Relaxed structures from a DFT study of an adlayer of dmap on Al-terminated θ-CuAl2(001)

They can include metastable forms and reference structures, such as a clean host or a free molecule. Learned potentials proposed many of the starting structures, and made any amorphous part.

A slab (Al80C10Cu30H24N2O2), relaxed in rev-vdW-DF2 with the first 60 atoms held:
148
Lattice="13.5152 0 0 0 13.5152 0 0 0 27.5" pbc="T T F"
Al 2.275 0.068 6
Al 5.474 0.428 6
Al 13.447 2.275 6
Al 3.131 2.635 6
Al 7.681 2.771 6
Al 10.88 3.131 6
Al 5.338 4.978 6
Al 8.537 5.338 6
Al 13.087 5.474 6
Al 2.771 5.834 6
Al 10.744 7.681 6
Al 0.428 8.041 6
Al 4.978 8.177 6
Al 8.177 8.537 6
Al 2.635 10.384 6
Al 5.834 10.744 6
Al 10.384 10.88 6
Al 0.068 11.24 6
Al 8.041 13.087 6
Al 11.24 13.447 6
Cu 0 0 7.218
Cu 9.461 1.352 7.218
Cu 5.406 2.703 7.218
Cu 1.352 4.055 7.218
Cu 10.812 5.406 7.218
Cu 6.758 6.758 7.218
Cu 2.703 8.109 7.218
Cu 12.164 9.461 7.218
Cu 8.109 10.812 7.218
Cu 4.055 12.164 7.218
Al 3.987 0.924 8.435
Al 7.186 1.284 8.435
Al 11.736 1.419 8.435
Al 1.419 1.779 8.435
Al 9.393 3.627 8.435
Al 12.591 3.987 8.435
Al 3.627 4.122 8.435
Al 6.826 4.482 8.435
Al 1.284 6.33 8.435
Al 4.482 6.69 8.435
Al 9.033 6.826 8.435
Al 12.232 7.186 8.435
Al 6.69 9.033 8.435
Al 9.889 9.393 8.435
Al 0.924 9.529 8.435
Al 4.122 9.889 8.435
Al 12.096 11.736 8.435
Al 1.779 12.096 8.435
Al 6.33 12.232 8.435
Al 9.529 12.591 8.435
Cu 0 0 9.653
Cu 9.461 1.352 9.653
Cu 5.406 2.703 9.653
Cu 1.352 4.055 9.653
Cu 10.812 5.406 9.653
Cu 6.758 6.758 9.653
Cu 2.703 8.109 9.653
Cu 12.164 9.461 9.653
Cu 8.109 10.812 9.653
Cu 4.055 12.164 9.653
Al 2.296 0.143 10.746
Al 5.812 10.669 10.746
Al 5.492 0.445 10.805
Al 13.428 2.278 10.799
Al 3.143 2.654 10.821
Al 7.659 2.724 10.832
Al 10.907 3.106 10.798
Al 5.312 4.975 10.803
Al 8.515 5.299 10.779
Al 13.109 5.513 10.779
Al 2.795 5.838 10.804
Al 10.716 7.706 10.798
Al 0.45 8.088 10.832
Al 4.965 8.159 10.821
Al 8.195 8.534 10.799
Al 2.617 10.368 10.805
Al 10.394 10.889 10.806
Al 0.089 11.206 10.799
Al 8.02 13.122 10.799
Al 11.23 13.438 10.806
Cu 1.346 4.038 12.103
Cu 10.812 5.406 12.095
Cu 6.762 6.775 12.103
Cu 8.111 10.834 12.106
Cu 4.054 12.164 12.122
Cu 13.513 13.494 12.106
Cu 9.413 1.356 12.17
Cu 5.433 2.672 12.179
Cu 2.675 8.142 12.179
Cu 12.21 9.457 12.17
Al 1.751 11.988 12.854
Al 6.358 12.34 12.853
Al 3.826 0.965 13.023
Al 9.358 3.693 12.989
Al 6.871 4.528 13.022
Al 1.24 6.285 13.025
Al 12.267 7.119 12.987
Al 4.28 9.848 13.024
Al 12.026 11.746 13.047
Al 9.596 12.582 13.049
Al 11.746 1.43 13.096
Al 1.359 1.784 13.119
Al 12.571 3.927 13.065
Al 3.623 4.168 13.092
Al 4.485 6.646 13.093
Al 9.052 6.885 13.065
Al 6.747 9.029 13.119
Al 9.877 9.382 13.097
Al 7.338 1.728 13.531
Al 0.77 9.086 13.531
O 6.764 0.009 14.23
O 1.343 10.806 14.231
H 5.928 11.258 15.544
H 2.115 13.095 15.547
C 1.597 10.986 15.637
C 6.477 13.358 15.632
N 7.436 2.112 15.733
H 6.245 3.859 15.727
H 1.876 6.977 15.738
N 0.66 8.707 15.731
H 5.432 0.17 15.807
H 5.315 2.349 15.771
H 8.603 3.874 15.798
H 13.033 6.929 15.795
H 12.076 8.437 15.844
H 2.784 8.5 15.778
H 2.642 10.677 15.838
H 0.386 12.776 15.846
H 9.539 2.353 15.853
H 7.654 11.552 15.879
C 6.634 11.915 16.077
C 1.408 12.43 16.069
H 8.472 0.35 16.202
C 6.218 2.845 16.153
C 8.626 2.855 16.206
C 12.994 7.949 16.201
C 1.888 7.993 16.159
H 13.113 10.458 16.177
C 7.457 0.759 16.339
C 0.615 10.061 16.331
H 6.426 11.831 17.156
H 1.59 12.524 17.151
H 6.174 2.91 17.256
H 8.63 2.899 17.311
H 1.928 7.934 17.262
H 12.987 7.907 17.306
H 7.243 0.82 17.423
H 0.813 10.007 17.419

A slab (Al80C15Cu30H36N3O3), relaxed in rev-vdW-DF2 with the first 60 atoms held:
167
Lattice="13.5152 0 0 0 13.5152 0 0 0 27.5" pbc="T T F"
Al 2.275 0.068 6
Al 5.474 0.428 6
Al 13.447 2.275 6
Al 3.131 2.635 6
Al 7.681 2.771 6
Al 10.88 3.131 6
Al 5.338 4.978 6
Al 8.537 5.338 6
Al 13.087 5.474 6
Al 2.771 5.834 6
Al 10.744 7.681 6
Al 0.428 8.041 6
Al 4.978 8.177 6
Al 8.177 8.537 6
Al 2.635 10.384 6
Al 5.834 10.744 6
Al 10.384 10.88 6
Al 0.068 11.24 6
Al 8.041 13.087 6
Al 11.24 13.447 6
Cu 0 0 7.218
Cu 9.461 1.352 7.218
Cu 5.406 2.703 7.218
Cu 1.352 4.055 7.218
Cu 10.812 5.406 7.218
Cu 6.758 6.758 7.218
Cu 2.703 8.109 7.218
Cu 12.164 9.461 7.218
Cu 8.109 10.812 7.218
Cu 4.055 12.164 7.218
Al 3.987 0.924 8.435
Al 7.186 1.284 8.435
Al 11.736 1.419 8.435
Al 1.419 1.779 8.435
Al 9.393 3.627 8.435
Al 12.591 3.987 8.435
Al 3.627 4.122 8.435
Al 6.826 4.482 8.435
Al 1.284 6.33 8.435
Al 4.482 6.69 8.435
Al 9.033 6.826 8.435
Al 12.232 7.186 8.435
Al 6.69 9.033 8.435
Al 9.889 9.393 8.435
Al 0.924 9.529 8.435
Al 4.122 9.889 8.435
Al 12.096 11.736 8.435
Al 1.779 12.096 8.435
Al 6.33 12.232 8.435
Al 9.529 12.591 8.435
Cu 0 0 9.653
Cu 9.461 1.352 9.653
Cu 5.406 2.703 9.653
Cu 1.352 4.055 9.653
Cu 10.812 5.406 9.653
Cu 6.758 6.758 9.653
Cu 2.703 8.109 9.653
Cu 12.164 9.461 9.653
Cu 8.109 10.812 9.653
Cu 4.055 12.164 9.653
Al 2.294 0.138 10.735
Al 5.469 0.403 10.795
Al 13.396 2.285 10.761
Al 3.133 2.648 10.809
Al 7.714 2.808 10.761
Al 10.827 3.136 10.827
Al 5.276 4.993 10.76
Al 8.551 5.317 10.805
Al 13.099 5.526 10.767
Al 2.776 5.848 10.817
Al 10.733 7.701 10.78
Al 0.446 8.084 10.823
Al 4.994 8.198 10.781
Al 8.213 8.536 10.769
Al 2.623 10.376 10.801
Al 5.848 10.774 10.821
Al 10.388 10.884 10.801
Al 0.096 11.206 10.796
Al 8.006 13.084 10.779
Al 11.219 13.423 10.783
Cu 5.4 2.67 12.129
Cu 1.374 4.048 12.091
Cu 6.787 6.691 12.107
Cu 8.082 10.835 12.136
Cu 0.02 13.482 12.093
Cu 9.425 1.39 12.192
Cu 10.761 5.349 12.169
Cu 2.652 8.124 12.169
Cu 12.229 9.468 12.153
Cu 4.116 12.139 12.178
Al 7.099 1.074 12.854
Al 6.941 4.391 12.871
Al 1.782 11.995 12.854
Al 3.798 0.947 13.003
Al 11.789 1.399 13.021
Al 12.624 3.896 12.964
Al 1.215 6.282 13.043
Al 9.105 7.017 12.986
Al 12.242 7.128 12.973
Al 6.735 8.924 13.039
Al 4.238 9.774 12.98
Al 12.02 11.759 13.03
Al 9.581 12.578 13.034
Al 1.347 1.801 13.113
Al 3.651 4.16 13.104
Al 4.484 6.648 13.063
Al 9.944 9.48 13.125
Al 9.829 3.456 13.52
Al 0.764 9.097 13.509
Al 6.22 11.662 13.544
O 1.338 10.821 14.237
O 8.123 4.047 14.283
O 6.617 13.423 14.254
H 8.828 5.708 15.315
H 6.362 5.858 15.384
H 6.514 2.322 15.452
C 8.237 4.787 15.519
H 1.818 13.2 15.543
H 12.265 4.256 15.613
C 1.431 11.062 15.649
C 6.693 0.178 15.662
H 10.995 5.499 15.699
N 0.626 8.734 15.726
H 2.756 8.672 15.749
H 8.06 9.957 15.675
H 8.48 11.677 15.653
H 0.095 12.772 15.699
H 4.974 1.501 15.767
N 10.302 3.495 15.792
H 13.143 6.88 15.788
H 1.956 7.095 15.788
H 12.07 8.308 15.83
N 6.393 11.249 15.772
H 7.765 0.199 15.949
H 11.75 1.963 15.861
H 5.819 9.219 15.875
H 10.066 1.402 16.01
C 6.047 1.505 16.019
H 2.468 10.832 15.966
C 1.113 12.501 16.022
C 11.315 4.527 16.097
C 6.893 5.199 16.09
H 4.491 10.385 16.061
H 12.946 10.419 16.061
C 7.802 10.938 16.1
C 13.022 7.893 16.195
C 1.901 8.125 16.169
H 4.898 12.648 16.191
C 10.771 2.192 16.305
H 6.251 4.332 16.302
C 0.459 10.091 16.292
C 5.538 10.182 16.323
C 9.017 3.861 16.433
C 5.984 12.541 16.356
H 8.43 2.941 16.577
H 7.048 5.759 17.026
H 6.163 1.706 17.097
H 1.192 12.629 17.114
H 11.468 4.598 17.192
H 7.943 10.917 17.199
H 13.012 7.856 17.302
H 1.961 8.118 17.274
H 10.863 2.221 17.408
H 9.195 4.318 17.425
H 0.588 10.069 17.392
H 5.646 10.135 17.424
H 6.18 12.56 17.446

A slab (Al80C15Cu30H36N3O3), relaxed in rev-vdW-DF2 with the first 60 atoms held:
167
Lattice="13.5152 0 0 0 13.5152 0 0 0 27.5" pbc="T T F"
Al 2.275 0.068 6
Al 5.474 0.428 6
Al 13.447 2.275 6
Al 3.131 2.635 6
Al 7.681 2.771 6
Al 10.88 3.131 6
Al 5.338 4.978 6
Al 8.537 5.338 6
Al 13.087 5.474 6
Al 2.771 5.834 6
Al 10.744 7.681 6
Al 0.428 8.041 6
Al 4.978 8.177 6
Al 8.177 8.537 6
Al 2.635 10.384 6
Al 5.834 10.744 6
Al 10.384 10.88 6
Al 0.068 11.24 6
Al 8.041 13.087 6
Al 11.24 13.447 6
Cu 0 0 7.218
Cu 9.461 1.352 7.218
Cu 5.406 2.703 7.218
Cu 1.352 4.055 7.218
Cu 10.812 5.406 7.218
Cu 6.758 6.758 7.218
Cu 2.703 8.109 7.218
Cu 12.164 9.461 7.218
Cu 8.109 10.812 7.218
Cu 4.055 12.164 7.218
Al 3.987 0.924 8.435
Al 7.186 1.284 8.435
Al 11.736 1.419 8.435
Al 1.419 1.779 8.435
Al 9.393 3.627 8.435
Al 12.591 3.987 8.435
Al 3.627 4.122 8.435
Al 6.826 4.482 8.435
Al 1.284 6.33 8.435
Al 4.482 6.69 8.435
Al 9.033 6.826 8.435
Al 12.232 7.186 8.435
Al 6.69 9.033 8.435
Al 9.889 9.393 8.435
Al 0.924 9.529 8.435
Al 4.122 9.889 8.435
Al 12.096 11.736 8.435
Al 1.779 12.096 8.435
Al 6.33 12.232 8.435
Al 9.529 12.591 8.435
Cu 0 0 9.653
Cu 9.461 1.352 9.653
Cu 5.406 2.703 9.653
Cu 1.352 4.055 9.653
Cu 10.812 5.406 9.653
Cu 6.758 6.758 9.653
Cu 2.703 8.109 9.653
Cu 12.164 9.461 9.653
Cu 8.109 10.812 9.653
Cu 4.055 12.164 9.653
Al 2.29 0.138 10.729
Al 5.473 0.4 10.796
Al 13.398 2.293 10.764
Al 3.133 2.647 10.808
Al 7.708 2.796 10.773
Al 10.827 3.137 10.831
Al 5.272 4.994 10.751
Al 8.549 5.306 10.804
Al 13.097 5.519 10.773
Al 2.773 5.849 10.825
Al 10.739 7.702 10.774
Al 0.446 8.081 10.824
Al 4.991 8.195 10.784
Al 8.221 8.537 10.757
Al 2.625 10.37 10.804
Al 5.847 10.771 10.819
Al 10.388 10.879 10.806
Al 0.097 11.204 10.796
Al 8.008 13.083 10.783
Al 11.216 13.415 10.781
Cu 5.405 2.659 12.137
Cu 1.376 4.047 12.093
Cu 6.789 6.697 12.091
Cu 8.087 10.833 12.134
Cu 0.019 13.478 12.093
Cu 9.422 1.392 12.205
Cu 10.767 5.346 12.159
Cu 2.657 8.113 12.178
Cu 12.229 9.466 12.153
Cu 4.115 12.131 12.172
Al 7.092 1.05 12.881
Al 6.921 4.407 12.868
Al 1.784 11.994 12.852
Al 3.784 0.94 12.983
Al 11.799 1.422 12.987
Al 12.633 3.922 13.007
Al 1.201 6.28 13.044
Al 9.109 7.005 12.962
Al 12.228 7.129 12.981
Al 6.743 8.921 13.023
Al 4.24 9.769 12.987
Al 12.018 11.756 13.035
Al 9.579 12.576 13.04
Al 1.34 1.802 13.119
Al 3.657 4.157 13.104
Al 4.508 6.641 13.084
Al 9.942 9.467 13.127
Al 9.829 3.47 13.531
Al 0.763 9.095 13.509
Al 6.222 11.631 13.548
O 8.153 4.148 14.248
O 1.346 10.815 14.234
O 6.565 13.392 14.278
H 6.074 2.246 15.415
H 1.912 13.17 15.541
H 7.125 6.349 15.567
C 1.474 11.041 15.646
C 6.533 0.145 15.688
C 7.898 4.337 15.651
H 10.655 5.422 15.745
N 0.609 8.733 15.729
H 8.201 10.054 15.677
H 8.47 11.804 15.662
H 0.184 12.783 15.731
H 10.315 1.222 15.823
H 4.667 1.253 15.797
H 11.885 2.065 15.792
N 10.2 3.339 15.757
H 12.055 4.337 15.806
H 8.88 6.306 15.798
H 13.064 6.911 15.786
H 1.887 7.054 15.791
H 12.04 8.374 15.823
H 2.736 8.606 15.763
N 6.428 11.195 15.773
H 6.872 3.984 15.861
H 6.031 9.122 15.867
H 2.511 10.78 15.941
H 7.581 0.267 16.032
C 5.736 1.396 16.023
H 4.607 10.165 16.048
C 1.201 12.485 16.032
C 7.941 5.804 16.067
H 12.979 10.45 16.079
C 7.857 11.006 16.105
C 10.866 2.094 16.203
C 11.032 4.49 16.181
C 12.975 7.928 16.192
C 1.863 8.083 16.176
H 4.818 12.462 16.165
H 8.439 2.364 16.268
C 0.485 10.093 16.299
C 5.667 10.057 16.316
C 8.849 3.381 16.369
C 5.905 12.444 16.354
H 5.846 1.646 17.091
H 1.305 12.607 17.123
H 7.795 5.882 17.157
H 7.997 10.995 17.204
H 10.911 2.06 17.308
H 11.049 4.566 17.285
H 12.96 7.891 17.299
H 1.915 8.069 17.282
H 8.921 3.617 17.448
H 5.774 10.015 17.417
H 0.624 10.066 17.397
H 6.073 12.473 17.45

A slab (Al80C15Cu30H36N3O3), relaxed in rev-vdW-DF2 with the first 60 atoms held:
167
Lattice="13.5152 0 0 0 13.5152 0 0 0 27.5" pbc="T T F"
Al 2.275 0.068 6
Al 5.474 0.428 6
Al 13.447 2.275 6
Al 3.131 2.635 6
Al 7.681 2.771 6
Al 10.88 3.131 6
Al 5.338 4.978 6
Al 8.537 5.338 6
Al 13.087 5.474 6
Al 2.771 5.834 6
Al 10.744 7.681 6
Al 0.428 8.041 6
Al 4.978 8.177 6
Al 8.177 8.537 6
Al 2.635 10.384 6
Al 5.834 10.744 6
Al 10.384 10.88 6
Al 0.068 11.24 6
Al 8.041 13.087 6
Al 11.24 13.447 6
Cu 0 0 7.218
Cu 9.461 1.352 7.218
Cu 5.406 2.703 7.218
Cu 1.352 4.055 7.218
Cu 10.812 5.406 7.218
Cu 6.758 6.758 7.218
Cu 2.703 8.109 7.218
Cu 12.164 9.461 7.218
Cu 8.109 10.812 7.218
Cu 4.055 12.164 7.218
Al 3.987 0.924 8.435
Al 7.186 1.284 8.435
Al 11.736 1.419 8.435
Al 1.419 1.779 8.435
Al 9.393 3.627 8.435
Al 12.591 3.987 8.435
Al 3.627 4.122 8.435
Al 6.826 4.482 8.435
Al 1.284 6.33 8.435
Al 4.482 6.69 8.435
Al 9.033 6.826 8.435
Al 12.232 7.186 8.435
Al 6.69 9.033 8.435
Al 9.889 9.393 8.435
Al 0.924 9.529 8.435
Al 4.122 9.889 8.435
Al 12.096 11.736 8.435
Al 1.779 12.096 8.435
Al 6.33 12.232 8.435
Al 9.529 12.591 8.435
Cu 0 0 9.653
Cu 9.461 1.352 9.653
Cu 5.406 2.703 9.653
Cu 1.352 4.055 9.653
Cu 10.812 5.406 9.653
Cu 6.758 6.758 9.653
Cu 2.703 8.109 9.653
Cu 12.164 9.461 9.653
Cu 8.109 10.812 9.653
Cu 4.055 12.164 9.653
Al 2.252 0.026 10.845
Al 5.524 0.425 10.787
Al 13.453 2.26 10.812
Al 3.095 2.582 10.754
Al 7.687 2.739 10.812
Al 10.929 3.102 10.771
Al 5.307 4.982 10.773
Al 8.531 5.319 10.785
Al 13.123 5.497 10.81
Al 2.734 5.843 10.818
Al 10.685 7.724 10.752
Al 0.452 8.034 10.799
Al 4.968 8.187 10.813
Al 8.179 8.562 10.821
Al 2.61 10.402 10.761
Al 5.807 10.695 10.764
Al 10.406 10.9 10.771
Al 0.059 11.252 10.848
Al 8.063 13.105 10.834
Al 11.248 13.421 10.776
Cu 10.858 5.436 12.111
Cu 6.794 6.803 12.115
Cu 12.21 9.501 12.127
Cu 8.123 10.842 12.119
Cu 9.443 1.338 12.153
Cu 5.5 2.653 12.156
Cu 1.337 4.104 12.159
Cu 2.694 8.049 12.161
Cu 4.044 12.199 12.153
Cu 0.014 13.445 12.168
Al 12.355 7.198 12.853
Al 1.067 9.729 12.946
Al 6.369 12.358 12.877
Al 3.848 1.022 12.952
Al 9.398 3.694 12.958
Al 12.538 3.826 13.029
Al 3.687 4.096 12.966
Al 6.899 4.534 13.02
Al 4.534 6.592 13.014
Al 9.818 12.504 12.979
Al 11.73 1.33 13.107
Al 1.36 1.81 13.112
Al 9.1 6.944 13.054
Al 6.612 9.099 13.075
Al 9.934 9.441 13.104
Al 4.106 9.909 13.079
Al 1.852 12.21 13.399
Al 7.405 1.729 13.516
Al 1.723 6.157 13.509
Al 12.295 11.63 13.483
O 0.025 6.769 14.218
O 6.812 0.023 14.257
O 12.714 11.351 15.187
H 0.422 0.369 15.545
H 11.401 7.913 15.523
C 13.432 7.154 15.601
H 6.427 11.148 15.596
H 8.161 11.558 15.597
H 3.948 12.781 15.607
H 2.91 0.715 15.73
N 7.643 2.093 15.71
H 9.712 2.545 15.737
N 2.1 6.022 15.737
H 3.951 7.041 15.73
H 0.341 8.173 15.709
N 1.884 12.38 15.681
C 6.841 13.282 15.675
H 5.514 2.12 15.83
H 6.302 3.71 15.849
H 2.14 3.906 15.826
H 8.627 3.965 15.76
H 3.741 4.697 15.767
H 2.533 8.104 15.778
H 8.871 0.412 15.931
H 11.525 6.177 15.93
H 1.256 10.377 15.917
H 3.027 10.624 15.885
H 11.501 0.191 15.951
C 7.179 11.84 16.01
H 5.84 0.004 16.081
C 8.771 2.945 16.143
C 11.991 7.165 16.076
C 3.047 13.198 16.081
C 7.862 0.73 16.246
C 6.38 2.676 16.217
C 2.728 4.763 16.189
H 0.259 5.149 16.241
C 2.946 7.161 16.159
C 0.648 13.033 16.211
C 0.753 6.13 16.345
C 2.072 11.029 16.252
C 12.937 12.114 16.332
C 11.721 12.957 16.731
H 10.844 12.301 16.833
H 11.95 7.43 17.144
H 7.197 11.708 17.104
H 8.825 2.965 17.248
H 13.131 11.409 17.17
H 3.164 13.188 17.183
H 0.871 13.438 17.22
H 6.368 2.672 17.324
H 2.783 4.739 17.294
H 3.016 7.196 17.263
H 7.822 0.738 17.353
H 0.834 6.375 17.421
H 2.098 11.079 17.358
H 11.888 13.481 17.687

A slab (Al80C15Cu30H36N3O3), relaxed in rev-vdW-DF2 with the first 60 atoms held:
167
Lattice="13.5152 0 0 0 13.5152 0 0 0 27.5" pbc="T T F"
Al 2.275 0.068 6
Al 5.474 0.428 6
Al 13.447 2.275 6
Al 3.131 2.635 6
Al 7.681 2.771 6
Al 10.88 3.131 6
Al 5.338 4.978 6
Al 8.537 5.338 6
Al 13.087 5.474 6
Al 2.771 5.834 6
Al 10.744 7.681 6
Al 0.428 8.041 6
Al 4.978 8.177 6
Al 8.177 8.537 6
Al 2.635 10.384 6
Al 5.834 10.744 6
Al 10.384 10.88 6
Al 0.068 11.24 6
Al 8.041 13.087 6
Al 11.24 13.447 6
Cu 0 0 7.218
Cu 9.461 1.352 7.218
Cu 5.406 2.703 7.218
Cu 1.352 4.055 7.218
Cu 10.812 5.406 7.218
Cu 6.758 6.758 7.218
Cu 2.703 8.109 7.218
Cu 12.164 9.461 7.218
Cu 8.109 10.812 7.218
Cu 4.055 12.164 7.218
Al 3.987 0.924 8.435
Al 7.186 1.284 8.435
Al 11.736 1.419 8.435
Al 1.419 1.779 8.435
Al 9.393 3.627 8.435
Al 12.591 3.987 8.435
Al 3.627 4.122 8.435
Al 6.826 4.482 8.435
Al 1.284 6.33 8.435
Al 4.482 6.69 8.435
Al 9.033 6.826 8.435
Al 12.232 7.186 8.435
Al 6.69 9.033 8.435
Al 9.889 9.393 8.435
Al 0.924 9.529 8.435
Al 4.122 9.889 8.435
Al 12.096 11.736 8.435
Al 1.779 12.096 8.435
Al 6.33 12.232 8.435
Al 9.529 12.591 8.435
Cu 0 0 9.653
Cu 9.461 1.352 9.653
Cu 5.406 2.703 9.653
Cu 1.352 4.055 9.653
Cu 10.812 5.406 9.653
Cu 6.758 6.758 9.653
Cu 2.703 8.109 9.653
Cu 12.164 9.461 9.653
Cu 8.109 10.812 9.653
Cu 4.055 12.164 9.653
Al 13.394 2.287 10.726
Al 7.713 2.839 10.742
Al 2.27 0.067 10.807
Al 5.48 0.398 10.813
Al 3.116 2.607 10.774
Al 5.333 4.982 10.799
Al 8.561 5.329 10.806
Al 13.101 5.451 10.827
Al 2.753 5.845 10.809
Al 10.681 7.691 10.755
Al 0.433 7.996 10.8
Al 4.994 8.222 10.762
Al 8.185 8.543 10.815
Al 2.611 10.409 10.788
Al 5.851 10.794 10.828
Al 10.386 10.899 10.81
Al 0.089 11.247 10.788
Al 8.007 13.065 10.8
Al 10.854 3.103 10.865
Al 11.243 13.476 10.851
Cu 9.441 1.306 12.075
Cu 5.425 2.682 12.1
Cu 1.372 4.116 12.143
Cu 6.811 6.714 12.109
Cu 12.187 9.424 12.12
Cu 13.43 0.068 12.158
Cu 10.833 5.313 12.166
Cu 2.655 8.061 12.16
Cu 8.07 10.828 12.177
Cu 4.085 12.18 12.175
Al 7.166 1.191 12.857
Al 12.335 7.108 12.86
Al 3.852 0.981 13.032
Al 1.396 1.816 13.026
Al 12.608 3.656 12.969
Al 3.701 4.135 12.992
Al 7.004 4.404 13.043
Al 4.54 6.635 13
Al 6.629 8.967 13.03
Al 0.986 9.704 13.01
Al 4.145 9.83 12.966
Al 9.643 12.534 13.032
Al 9.09 6.812 13.108
Al 9.887 9.323 13.068
Al 12.108 11.702 13.057
Al 1.758 12.212 13.145
Al 9.445 3.494 13.297
Al 1.738 6.163 13.508
Al 6.175 11.797 13.51
Al 11.429 1.331 13.671
O 6.728 0.008 14.231
O 0.021 6.711 14.226
O 10.17 2.53 14.764
H 7.188 2.383 15.53
H 11.354 7.771 15.528
C 6.869 0.236 15.643
H 0.567 0.746 15.556
C 13.424 7.114 15.602
H 5.485 1.903 15.744
N 2.141 6.086 15.749
H 3.936 7.191 15.697
H 0.291 8.153 15.692
H 7.443 9.786 15.735
N 6.091 11.41 15.723
H 8.223 11.376 15.74
H 13.492 2.399 15.848
H 11.618 3.577 15.801
H 3.848 4.844 15.807
H 2.469 8.191 15.767
H 5.099 9.55 15.786
H 12.663 12.396 15.799
H 7.923 0.027 15.918
N 12.012 0.884 15.948
H 2.291 3.977 15.868
H 4.022 10.974 15.852
C 6.522 1.663 16.032
C 10.699 2.979 16.006
H 11.57 6.056 15.964
C 11.988 7.066 16.091
C 2.935 7.271 16.146
C 7.376 10.804 16.144
H 10.928 12.592 16.14
H 4.892 13.08 16.112
C 13.394 1.351 16.165
H 9.386 4.691 16.174
C 2.831 4.867 16.222
C 4.98 10.56 16.201
H 0.346 5.139 16.273
C 5.93 12.76 16.307
C 0.794 6.143 16.36
C 11.927 12.988 16.364
C 11.069 1.702 16.746
C 9.711 3.833 16.782
H 10.142 1.119 16.88
H 6.633 1.792 17.121
H 8.818 3.251 17.054
H 0.156 1.256 17.235
H 3.025 7.319 17.248
H 11.941 7.344 17.156
H 7.437 10.767 17.248
H 2.88 4.861 17.328
H 4.986 10.516 17.307
H 0.865 6.409 17.433
H 6.093 12.729 17.402
H 12.141 12.889 17.447
H 11.497 1.911 17.747
H 10.176 4.218 17.704
